Relaxed structures: Pnma Ca3SiO(110) on P21/c Ag2SiS3(10-1)

1 cell of Ca3SiO(110) on 1 of Ag2SiS3(10-1), with [001] along [010]; the film is strained by +0.5% and −0.6% in the plane and +0.1% along its normal. The learned potential PET-MAD placed the film on the substrate, for up to three pairs of terminations. DFT then relaxed up to 6 Å on each side of the interface, with the rest of the substrate held and the rest of the film rigid, and the same atoms of each slab alone.

The strained slab of Pnma Ca3SiO(110) alone (54 Ca, 18 O and 18 Si atoms), relaxed in r2SCAN+rVV10:
90
Lattice="6.6115 0 0 0 11.5389 0 0 0 38.4" pbc="T T F"
Ca 2.051 0.186 7.124
Si 5.142 0.23 7.218
Ca 6.242 2.915 7.179
Ca 6.218 9.126 7.351
O 1.553 9.903 8.417
O 5.038 3.999 8.556
Ca 3.356 5.114 9.409
Ca 3.593 10.449 9.581
Ca 4.581 2.106 9.673
Si 1.566 2.305 9.7
Si 5.097 7.821 9.837
Ca 0.225 11.162 9.795
Ca 6.496 4.923 9.936
Ca 1.541 8.088 9.875
O 1.728 6.015 10.995
O 4.966 0.213 11.103
Ca 3.4 7.003 12.328
Ca 6.498 1.423 12.399
Ca 1.953 4.057 12.356
Si 1.726 9.824 12.438
Ca 5.208 9.842 12.426
Ca 3.241 0.975 12.458
Si 4.984 4.099 12.49
Ca 0.082 6.814 12.533
O 1.695 2.152 13.766
O 5 7.922 13.766
Ca 0.005 3.23 14.997
Ca 1.474 0.227 15.115
Si 4.992 0.246 15.14
Si 1.687 5.984 15.104
Ca 4.78 6.005 15.123
Ca 3.414 9.069 15.08
Ca 3.311 3.004 15.241
Ca 0.11 8.703 15.158
O 5 4.077 16.477
O 1.694 9.847 16.477
Ca 0.077 5.154 17.708
Ca 5.224 2.149 17.823
Ca 1.919 7.928 17.832
Si 5.011 7.907 17.814
Ca 3.279 10.992 17.793
Si 1.705 2.17 17.85
Ca 6.584 10.626 17.869
Ca 3.382 4.925 17.953
O 5 0.232 19.188
O 1.695 6.001 19.188
Ca 0.005 7.079 20.419
Ca 3.414 1.379 20.502
Ca 1.474 4.076 20.537
Si 1.687 9.833 20.526
Ca 4.78 9.854 20.545
Ca 0.11 1.013 20.579
Si 4.992 4.095 20.561
Ca 3.311 6.853 20.663
O 1.694 2.157 21.899
O 5 7.926 21.899
Ca 0.077 9.002 23.13
Si 5.011 0.217 23.236
Ca 3.279 3.303 23.214
Ca 5.224 5.998 23.245
Ca 1.919 0.238 23.254
Ca 6.584 2.936 23.291
Si 1.705 6.019 23.272
Ca 3.382 8.774 23.375
O 5 4.081 24.609
O 1.695 9.85 24.61
Ca 0.005 10.928 25.841
Si 1.646 2.138 25.912
Ca 4.767 2.149 25.949
Ca 3.332 5.184 25.86
Si 5.015 7.917 25.871
Ca 0.001 4.955 26.044
Ca 1.43 7.917 26.018
Ca 3.399 10.577 26.022
O 4.994 0.226 27.256
O 1.659 5.967 27.368
Ca 1.85 3.902 28.494
Si 4.916 4.181 28.493
Ca 3.488 7.052 28.461
Ca 3.141 0.789 28.584
Ca 6.393 1.543 28.718
Si 1.804 9.653 28.678
Ca 5.434 9.89 28.707
Ca 0.028 6.868 28.99
O 4.958 7.992 29.828
O 1.81 2.082 29.945
Ca 3.786 2.873 30.979
Si 4.85 0.23 31.116
Ca 1.286 0.291 31.243
Ca 3.728 9.079 31.193

The interface (24 Ag, 54 Ca, 18 O, 36 S and 30 Si atoms), relaxed in r2SCAN+rVV10:
162
Lattice="6.6115 0 0 0 11.5389 0 0 0 60.48" pbc="T T F"
S 4.198 0.822 7.91
S 4.877 8.892 7.955
Ag 2.662 9.858 8.031
S 0.827 11.297 8.594
Si 5.295 10.809 8.7
Ag 3.349 1.84 9.976
Ag 3.798 8.373 10.275
Si 0.85 11.022 10.737
S 5.342 10.746 10.932
S 4.996 3.421 11.118
Ag 0.905 3.632 11.051
S 5.479 6.8 11.295
S 1.849 9.319 11.489
S 1.556 1.223 11.716
S 2.246 5.504 11.933
Si 4.414 5.214 12.053
Ag 3.842 0.478 12.473
Ag 0.186 8.002 13.065
Ag 6.21 2.492 13.266
Ag 2.574 9.777 13.906
Si 2.28 5.275 14.122
S 4.436 4.983 14.244
S 4.982 9.268 14.459
S 4.6 1.23 14.679
S 1.294 3.565 14.81
S 1.676 7.066 15.03
S 1.13 11.351 15.245
Si 5.585 11.059 15.367
Ag 5.88 6.557 15.583
Ag 3.083 2.45 16.343
Ag 3.529 8.254 16.437
Ag 0.731 4.146 17.197
Si 1.026 11.183 17.413
S 5.482 10.891 17.535
S 4.935 3.637 17.75
S 5.317 7.139 17.97
S 2.011 9.474 18.101
S 1.629 1.436 18.321
S 2.176 5.721 18.536
Si 4.332 5.429 18.658
Ag 4.037 0.927 18.874
Ag 0.223 8.358 19.634
Ag 6.388 2.624 19.728
Ag 2.574 10.055 20.488
Si 2.28 5.553 20.704
S 4.436 5.261 20.826
S 4.982 9.546 21.041
S 4.6 1.508 21.261
S 1.294 3.843 21.392
S 1.676 7.345 21.612
S 1.13 0.091 21.826
Si 5.585 11.338 21.949
Ag 5.88 6.836 22.165
Ag 3.276 2.897 22.994
Ag 3.347 8.793 22.96
Ag 0.551 4.03 23.761
Si 1 11.503 23.999
S 5.476 11.218 24.102
S 4.999 7.519 24.417
Ag 0.856 7.837 24.461
S 4.898 3.885 24.812
S 1.709 1.739 24.901
S 2.082 9.932 24.916
S 1.998 5.706 25.175
Si 4.19 5.804 25.297
Ag 3.554 0.544 26.386
Ag 6.483 0.999 26.571
Si 2.173 5.713 27.389
S 4.277 6.248 27.417
Ca 0.963 9.682 27.69
Ca 4.755 3.397 27.821
Si 5.022 0.221 28.354
S 1.871 3.898 28.359
S 0.89 7.043 28.354
Ca 1.807 1.085 28.849
Ag 4.786 9.314 29.079
O 1.68 10.315 29.64
O 5.041 3.986 29.826
Ca 0.009 5.271 30.583
Ca 1.915 8.083 30.852
Ca 3.322 4.774 30.966
Ca 5.287 2.218 31.098
Ca 0.024 10.716 31.13
Si 4.968 7.96 31.155
Ca 3.272 10.962 31.15
Si 1.703 2.106 31.429
O 1.69 6.069 32.136
O 5.02 0.248 32.422
Ca 0.075 7.106 33.569
Ca 3.431 1.388 33.724
Ca 1.456 4.117 33.654
Si 4.981 4.134 33.734
Ca 3.379 6.854 33.674
Si 1.693 9.832 33.732
Ca 0.101 1.072 33.838
Ca 4.827 9.882 33.785
O 1.702 2.176 35.071
O 5.008 7.946 35.07
Ca 3.392 3.254 36.302
Ca 1.922 0.251 36.419
Si 5.016 0.27 36.444
Si 1.71 6.008 36.408
Ca 5.229 6.029 36.428
Ca 6.594 9.092 36.385
Ca 0.086 3.027 36.546
Ca 3.287 8.727 36.462
O 5.009 4.101 37.782
O 1.703 9.871 37.782
Ca 3.319 5.178 39.013
Ca 4.784 2.173 39.128
Si 4.997 7.931 39.119
Ca 1.478 7.952 39.137
Ca 0.118 11.016 39.097
Si 1.692 2.194 39.155
Ca 3.424 10.65 39.174
Ca 0.015 4.949 39.258
O 5.008 0.256 40.492
O 1.702 6.025 40.493
Ca 3.392 7.103 41.723
Ca 6.594 1.403 41.807
Ca 1.922 4.1 41.841
Si 1.71 9.857 41.83
Ca 5.229 9.878 41.85
Ca 3.287 1.037 41.884
Si 5.016 4.119 41.866
Ca 0.086 6.876 41.968
O 1.703 2.18 43.204
O 5.009 7.95 43.203
Ca 3.319 9.027 44.435
Si 4.997 0.241 44.541
Ca 0.118 3.326 44.519
Ca 4.784 6.022 44.55
Ca 1.478 0.262 44.558
Ca 3.424 2.96 44.596
Si 1.692 6.043 44.577
Ca 0.015 8.798 44.68
O 5.008 4.105 45.914
O 1.702 9.874 45.914
Ca 3.392 10.952 47.145
Si 1.703 2.191 47.191
Ca 5.273 2.182 47.231
Ca 0.008 5.212 47.223
Si 4.982 7.968 47.205
Ca 1.947 7.955 47.308
Ca 3.313 4.941 47.357
Ca 0.071 10.709 47.431
O 5.008 0.283 48.569
O 1.691 6.019 48.71
Ca 3.288 1.376 49.628
Si 4.992 4.15 49.793
Ca 6.55 7.205 49.765
Ca 1.458 4.025 50.037
Si 1.576 9.851 49.966
Ca 4.618 9.967 50.046
Ca 6.576 1.174 50.216
Ca 3.403 6.917 50.249
O 5.053 8.051 51.149
O 2 2.154 51.297
Ca 4.006 2.949 52.309
Ca 2.039 0.206 52.48
Si 5.034 0.255 52.546
Ca 6.15 9.111 52.622

The strained slab of Pnma Ca3SiO(110) alone (54 Ca, 18 O and 18 Si atoms), relaxed in r2SCAN+rVV10:
90
Lattice="6.6115 0 0 0 11.5389 0 0 0 38.4" pbc="T T F"
Si 5.006 0.278 7.138
Ca 3.923 2.956 7.063
Ca 1.401 0.345 7.185
Ca 6.053 9.128 7.381
O 1.422 9.933 8.403
O 4.985 4.029 8.547
Ca 3.457 10.874 9.446
Ca 0.043 5.114 9.462
Ca 5.363 2.129 9.687
Si 1.85 2.239 9.69
Ca 1.912 8.077 9.713
Ca 3.504 4.903 9.914
Si 5.036 7.906 9.86
Ca 0.149 10.785 10.038
O 1.713 6.046 10.967
O 5.004 0.25 11.131
Ca 3.283 1.319 12.243
Ca 0.062 7.084 12.331
Ca 1.479 4.102 12.377
Ca 4.77 9.874 12.443
Si 5.029 4.095 12.477
Ca 3.368 6.851 12.489
Si 1.7 9.864 12.474
Ca 6.544 1.156 12.637
O 1.698 2.179 13.774
O 5.004 7.949 13.774
Ca 3.388 3.257 15.005
Ca 1.919 0.254 15.123
Si 5.012 0.273 15.148
Si 1.706 6.011 15.111
Ca 5.225 6.032 15.131
Ca 6.59 9.095 15.088
Ca 0.082 3.03 15.249
Ca 3.283 8.729 15.165
O 5.005 4.104 16.485
O 1.699 9.873 16.485
Ca 3.316 5.18 17.716
Ca 4.78 2.176 17.831
Si 4.993 7.934 17.822
Ca 1.474 7.955 17.84
Ca 0.114 11.019 17.8
Si 1.688 2.196 17.858
Ca 3.42 10.653 17.877
Ca 0.011 4.952 17.961
O 5.004 0.259 19.195
O 1.698 6.028 19.196
Ca 3.388 7.106 20.426
Ca 6.59 1.405 20.51
Ca 1.919 4.103 20.544
Si 1.706 9.86 20.533
Ca 3.283 1.039 20.587
Si 5.012 4.122 20.569
Ca 5.225 9.881 20.553
Ca 0.082 6.879 20.671
O 1.699 2.183 21.907
O 5.005 7.953 21.907
Ca 3.316 9.029 23.138
Si 4.993 0.244 23.244
Ca 0.114 3.329 23.222
Ca 1.474 0.265 23.262
Ca 3.42 2.963 23.299
Si 1.688 6.045 23.28
Ca 4.78 6.025 23.253
Ca 0.011 8.801 23.383
O 5.004 4.107 24.617
O 1.698 9.877 24.617
Ca 3.388 10.955 25.848
Si 1.699 2.194 25.894
Ca 5.269 2.184 25.934
Ca 0.004 5.214 25.926
Si 4.978 7.971 25.908
Ca 1.944 7.958 26.011
Ca 3.31 4.943 26.06
Ca 0.067 10.711 26.134
O 5.004 0.286 27.273
O 1.687 6.022 27.413
Ca 3.284 1.378 28.331
Si 4.989 4.153 28.496
Ca 6.546 7.207 28.468
Ca 1.454 4.028 28.74
Si 1.572 9.854 28.669
Ca 4.614 9.97 28.749
Ca 6.572 1.177 28.919
Ca 3.399 6.92 28.952
O 5.049 8.053 29.852
O 1.996 2.157 30
Ca 4.003 2.952 31.012
Ca 2.035 0.209 31.183
Si 5.03 0.258 31.249
Ca 6.146 9.114 31.325

The interface (24 Ag, 54 Ca, 18 O, 36 S and 30 Si atoms), relaxed in r2SCAN+rVV10:
162
Lattice="6.6115 0 0 0 11.5389 0 0 0 57.6" pbc="T T F"
S 4.198 0.822 6.558
S 4.877 8.892 6.602
Ag 2.662 9.858 6.679
S 0.827 11.297 7.241
Si 5.295 10.809 7.348
Ag 3.349 1.84 8.624
Ag 3.798 8.373 8.923
Si 0.85 11.022 9.385
S 5.342 10.746 9.58
Ag 0.905 3.632 9.699
S 4.996 3.421 9.766
S 5.479 6.8 9.943
S 1.849 9.319 10.137
S 1.556 1.223 10.363
S 2.246 5.504 10.581
Si 4.414 5.214 10.7
Ag 3.842 0.478 11.121
Ag 0.186 8.002 11.713
Ag 6.21 2.492 11.913
Ag 2.574 9.777 12.554
Si 2.28 5.275 12.77
S 4.436 4.983 12.892
S 4.982 9.268 13.107
S 4.6 1.23 13.327
S 1.294 3.565 13.458
S 1.676 7.066 13.678
S 1.13 11.351 13.893
Si 5.585 11.059 14.015
Ag 5.88 6.557 14.231
Ag 3.083 2.45 14.99
Ag 3.529 8.254 15.085
Ag 0.731 4.146 15.845
Si 1.026 11.183 16.061
S 5.482 10.891 16.183
S 4.935 3.637 16.398
S 5.317 7.139 16.618
S 2.011 9.474 16.748
S 1.629 1.436 16.969
S 2.176 5.721 17.183
Si 4.332 5.429 17.306
Ag 4.037 0.927 17.521
Ag 0.223 8.358 18.281
Ag 6.388 2.624 18.376
Ag 2.574 10.055 19.135
Si 2.28 5.553 19.351
S 4.436 5.261 19.474
S 4.982 9.546 19.688
S 4.6 1.508 19.909
S 1.294 3.843 20.039
S 1.676 7.345 20.259
S 1.13 0.091 20.474
Si 5.585 11.338 20.597
Ag 5.88 6.836 20.812
Ag 3.336 8.792 21.596
Ag 3.277 2.854 21.659
Ag 0.597 3.889 22.445
Si 1.012 0.013 22.658
S 5.489 11.216 22.75
S 4.995 7.545 23.065
Ag 0.856 7.823 23.102
S 4.902 3.906 23.433
S 1.678 1.752 23.599
S 2.063 9.926 23.579
S 1.996 5.696 23.757
Si 4.183 5.815 23.917
Ag 6.413 0.95 25.193
Ag 3.822 10.736 25.265
Si 2.159 5.638 25.972
S 4.233 6.268 26.04
Ca 4.88 3.434 26.386
Ca 0.821 9.529 26.354
S 1.987 3.772 26.875
S 0.812 6.855 26.992
Si 5.09 0.232 27.079
Ca 1.967 0.939 27.321
Ag 4.669 9.204 27.615
O 1.686 10.18 28.236
O 5.142 3.96 28.409
Ca 0.38 4.791 29.189
Ca 3.675 5.157 29.517
Ca 1.66 8.038 29.464
Ca 4.942 2.181 29.69
Si 4.991 7.973 29.749
Ca 0.061 10.854 29.651
Ca 3.302 10.755 29.782
Si 1.746 2.025 29.948
O 1.772 6.011 30.728
O 5.011 0.212 31.012
Ca 1.857 4.056 32.207
Ca 0.001 6.815 32.201
Ca 3.298 7.058 32.225
Ca 0.008 1.291 32.326
Si 5.021 4.085 32.326
Si 1.692 9.793 32.315
Ca 3.329 1.071 32.392
Ca 5.185 9.839 32.36
O 1.707 2.135 33.65
O 5.013 7.905 33.65
Ca 3.323 8.983 34.881
Ca 1.486 0.219 35.008
Si 5.005 0.198 34.988
Ca 3.428 2.916 35.042
Ca 0.121 3.282 34.964
Si 1.699 5.998 35.024
Ca 4.793 5.979 34.999
Ca 0.018 8.756 35.126
O 5.012 4.06 36.361
O 1.706 9.83 36.361
Ca 3.395 10.906 37.593
Si 1.718 2.121 37.698
Ca 5.237 2.141 37.716
Ca 6.597 5.206 37.677
Ca 1.931 7.902 37.708
Si 5.023 7.922 37.734
Ca 3.291 4.84 37.754
Ca 0.088 10.678 37.837
O 5.013 0.215 39.072
O 1.707 5.984 39.072
Ca 3.323 1.293 40.303
Si 5.005 4.047 40.41
Ca 1.486 4.068 40.429
Ca 0.121 7.131 40.386
Si 1.699 9.847 40.446
Ca 4.793 9.828 40.421
Ca 0.018 1.066 40.548
Ca 3.428 6.765 40.464
O 1.706 2.14 41.783
O 5.012 7.909 41.783
Ca 3.395 3.216 43.015
Ca 1.931 0.212 43.13
Si 1.718 5.97 43.12
Ca 5.237 5.99 43.138
Ca 6.597 9.055 43.099
Si 5.023 0.232 43.156
Ca 3.291 8.688 43.175
Ca 0.088 2.988 43.259
O 5.013 4.064 44.494
O 1.707 9.833 44.494
Ca 3.323 5.142 45.725
Si 5.033 7.871 45.73
Ca 4.798 2.14 45.831
Si 1.694 2.174 45.815
Ca 3.573 10.526 45.808
Ca 1.455 7.926 45.911
Ca 0.234 11.051 45.861
Ca 6.589 4.992 45.973
O 5.052 0.227 47.146
O 1.676 5.964 47.26
Ca 3.531 7.032 48.323
Ca 3.152 0.778 48.426
Ca 1.876 3.898 48.384
Si 4.926 4.183 48.405
Si 1.828 9.648 48.535
Ca 5.446 9.886 48.577
Ca 6.382 1.576 48.669
Ca 0.082 6.876 48.916
O 4.988 7.985 49.702
O 1.823 2.057 49.826
Ca 3.767 2.842 50.88
Si 4.858 0.209 50.992
Ca 1.316 0.226 51.097
Ca 3.759 9.055 51.075

The strained slab of Pnma Ca3SiO(110) alone (54 Ca, 18 O and 18 Si atoms), relaxed in r2SCAN+rVV10:
90
Lattice="6.6115 0 0 0 11.5389 0 0 0 38.4" pbc="T T F"
Ca 2.085 0.211 7.149
Si 5.188 0.237 7.23
Ca 6.278 2.925 7.194
Ca 6.277 9.137 7.35
O 1.596 9.909 8.426
O 5.069 3.998 8.573
Ca 3.359 5.093 9.371
Ca 3.645 10.43 9.563
Ca 4.627 2.101 9.692
Si 1.602 2.307 9.713
Si 5.142 7.81 9.824
Ca 0.268 11.161 9.823
Ca 1.576 8.081 9.88
Ca 6.508 4.937 9.969
O 1.77 6.006 11.002
O 4.991 0.203 11.11
Ca 3.495 6.953 12.282
Ca 3.218 0.932 12.414
Ca 1.981 4.041 12.356
Si 1.747 9.799 12.431
Ca 5.237 9.834 12.436
Ca 6.481 1.43 12.461
Si 5.029 4.102 12.526
Ca 0.176 6.847 12.587
O 1.727 2.137 13.773
O 5.032 7.907 13.773
Ca 3.343 8.985 15.004
Ca 1.506 0.221 15.13
Si 5.025 0.2 15.111
Ca 0.14 3.284 15.087
Si 1.719 6 15.147
Ca 4.812 5.981 15.122
Ca 3.447 2.918 15.165
Ca 0.037 8.758 15.248
O 5.032 4.062 16.484
O 1.726 9.832 16.484
Ca 3.415 10.908 17.715
Si 1.737 2.123 17.821
Ca 5.257 2.143 17.839
Ca 0.005 5.208 17.799
Ca 1.951 7.904 17.83
Ca 3.31 4.841 17.876
Si 5.043 7.924 17.857
Ca 0.108 10.68 17.96
O 5.032 0.217 19.195
O 1.727 5.986 19.195
Ca 3.343 1.295 20.426
Si 5.025 4.049 20.532
Ca 0.14 7.133 20.509
Ca 4.812 9.83 20.544
Ca 1.506 4.07 20.552
Ca 3.447 6.767 20.586
Si 1.719 9.849 20.568
Ca 0.037 1.068 20.67
O 1.726 2.142 21.906
O 5.032 7.911 21.906
Ca 3.415 3.218 23.137
Si 1.737 5.972 23.243
Ca 0.005 9.057 23.221
Ca 1.951 0.214 23.252
Si 5.043 0.234 23.279
Ca 5.257 5.992 23.261
Ca 3.31 8.69 23.298
Ca 0.108 2.99 23.382
O 5.032 4.066 24.617
O 1.727 9.835 24.616
Ca 3.343 5.144 25.847
Si 1.714 2.176 25.937
Si 5.053 7.873 25.852
Ca 3.593 10.528 25.931
Ca 4.817 2.142 25.954
Ca 1.475 7.928 26.033
Ca 0.254 11.053 25.983
Ca 6.608 4.995 26.095
O 5.072 0.229 27.268
O 1.695 5.966 27.382
Ca 3.55 7.034 28.446
Ca 3.171 0.78 28.549
Ca 1.895 3.9 28.506
Si 4.945 4.185 28.528
Si 1.848 9.65 28.658
Ca 5.466 9.888 28.7
Ca 6.401 1.578 28.791
Ca 0.102 6.878 29.038
O 5.007 7.987 29.825
O 1.843 2.059 29.949
Ca 3.787 2.844 31.003
Si 4.878 0.211 31.115
Ca 1.336 0.228 31.22
Ca 3.779 9.057 31.198
